Relaxed crystal structures

PrCo2Si2 (I4/mmm), relaxed in r2SCAN:
{"group": "I4/mmm", "cell": {"a": 3.993, "c": 9.848}, "sites": [["Pr", "2a", 0, 0, 0], ["Co", "4d", 0, 0.5, 0.25], ["Si", "4e", 0, 0, 0.3623]]}

PrCoSi3 (I4mm), relaxed in r2SCAN:
{"group": "I4mm", "cell": {"a": 4.136, "c": 9.599}, "sites": [["Pr", "2a", 0, 0, 0], ["Co", "2a", 0, 0, 0.6565], ["Si", "2a", 0, 0, 0.4207], ["Si", "4b", 0, 0.5, 0.2558]]}

PrCoSn3 (I4mm), relaxed in r2SCAN:
{"group": "I4mm", "cell": {"a": 4.687, "c": 10.708}, "sites": [["Pr", "2a", 0, 0, 0], ["Co", "2a", 0, 0, 0.6816], ["Sn", "2a", 0, 0, 0.455], ["Sn", "4b", 0, 0.5, 0.2616]]}

PrCo2Ga7 (I4/mmm), relaxed in r2SCAN:
{"group": "I4/mmm", "cell": {"a": 4.167, "c": 19.742}, "sites": [["Pr", "2b", 0, 0, 0.5], ["Co", "4e", 0, 0, 0.3248], ["Ga", "2a", 0, 0, 0], ["Ga", "4d", 0, 0.5, 0.25], ["Ga", "8g", 0, 0.5, 0.1167]]}

PrCoGa3 (I4mm), relaxed in LDA:
{"group": "I4mm", "cell": {"a": 4.185, "c": 9.939}, "sites": [["Pr", "2a", 0, 0, 0], ["Co", "2a", 0, 0, 0.6408], ["Ga", "2a", 0, 0, 0.4127], ["Ga", "4b", 0, 0.5, 0.2439]]}

PrCo2Ga5 (Immm), relaxed in r2SCAN:
{"group": "Immm", "cell": {"a": 6.786, "b": 9.837, "c": 3.982}, "sites": [["Pr", "2a", 0, 0, 0], ["Co", "4h", 0, 0.2715, 0.5], ["Ga", "2b", 0, 0.5, 0.5], ["Ga", "8n", 0.1942, 0.3391, 0]]}

PrCo2Ga6 (P4/mmm), relaxed in r2SCAN:
{"group": "P4/mmm", "cell": {"a": 4.21, "c": 8.171}, "sites": [["Pr", "1a", 0, 0, 0], ["Co", "1b", 0, 0, 0.5], ["Co", "1d", 0.5, 0.5, 0.5], ["Ga", "2h", 0.5, 0.5, 0.1505], ["Ga", "4i", 0, 0.5, 0.3335]]}

PrCoAs2 (P21/m), relaxed in r2SCAN:
{"group": "P2_1/m", "cell": {"a": 3.949, "b": 3.949, "c": 10.091, "beta": 89.7}, "sites": [["Pr", "2e", 0.2538, 0.25, 0.239], ["Co", "2e", 0.7502, 0.25, 0.5], ["As", "2e", 0.7597, 0.25, 0], ["As", "2e", 0.2484, 0.25, 0.6268]]}

PrCoSi2 (Cmcm), relaxed in r2SCAN:
{"group": "Cmcm", "cell": {"a": 4.183, "b": 16.348, "c": 4.066}, "sites": [["Pr", "4c", 0, 0.1076, 0.25], ["Co", "4c", 0, 0.3179, 0.25], ["Si", "4c", 0, 0.4562, 0.25], ["Si", "4c", 0, 0.7501, 0.25]]}
